Relaxed crystal structures

Ti2Fe3Zn (P-3m1), relaxed in r2SCAN:
{"group": "P-3m1", "cell": {"a": 4.238, "c": 5.177}, "sites": [["Zn", "1a", 0, 0, 0], ["Ti", "2d", "1/3", "2/3", 0.3193], ["Fe", "1b", 0, 0, 0.5], ["Fe", "2d", "1/3", "2/3", 0.8207]]}

Fe12CN2 (P312), relaxed in r2SCAN:
{"group": "P312", "cell": {"a": 4.589, "c": 8.849}, "sites": [["Fe", "6l", 0.682, 0.0014, 0.1246], ["Fe", "6l", 0.3223, -0.0152, 0.3801], ["C", "1c", "1/3", "2/3", 0], ["N", "2i", "2/3", "1/3", 0.2531]]}

Fe7N2 (C2221), relaxed in r2SCAN:
{"group": "C222_1", "cell": {"a": 19.605, "b": 4.418, "c": 4.44}, "sites": [["Fe", "4b", 0, 0.3083, 0.25], ["Fe", "8c", 0.0718, 0.8279, 0.2816], ["Fe", "8c", 0.1426, 0.3162, 0.247], ["Fe", "8c", 0.2105, 0.8385, 0.237], ["N", "4a", 0.5707, 0, 0], ["N", "4a", 0.2838, 0, 0]]}

Fe6CuAlC (F-43m), relaxed in r2SCAN:
{"group": "F-43m", "cell": {"a": 7.42}, "sites": [["C", "4a", 0, 0, 0], ["Fe", "24f", 0.2611, 0, 0], ["Al", "4c", 0.25, 0.25, 0.25], ["Cu", "4d", 0.75, 0.75, 0.75]]}

Fe6NiGaN (F-43m), relaxed in r2SCAN:
{"group": "F-43m", "cell": {"a": 7.413}, "sites": [["N", "4a", 0, 0, 0], ["Fe", "24f", 0.2604, 0, 0], ["Ga", "4c", 0.25, 0.25, 0.25], ["Ni", "4d", 0.75, 0.75, 0.75]]}

Fe6PtInN (I-4m2), relaxed in r2SCAN:
{"group": "I-4m2", "cell": {"a": 5.31, "c": 8.055}, "sites": [["Fe", "4e", 0, 0, 0.243], ["Fe", "8g", 0.2696, 0.2696, 0], ["Pt", "2c", 0, 0.5, 0.25], ["In", "2d", 0, 0.5, 0.75], ["N", "2a", 0, 0, 0]]}

Fe12CN2 (C2/c), relaxed in r2SCAN:
{"group": "C2/c", "cell": {"a": 4.388, "b": 8.408, "c": 17.421, "beta": 92.78}, "sites": [["Fe", "8f", 0.1679, -0.0055, 0.1781], ["Fe", "8f", 0.1744, 0.6595, 0.1949], ["Fe", "8f", 0.1972, 0.3279, 0.1867], ["Fe", "8f", 0.2087, 0.6655, 0.4459], ["Fe", "8f", 0.2337, 0.333, 0.4384], ["Fe", "8f", 0.2376, 0.0019, 0.4411], ["C", "4e", 0, 0.4835, 0.25], ["N", "8f", 0.0272, 0.1664, 0.378]]}
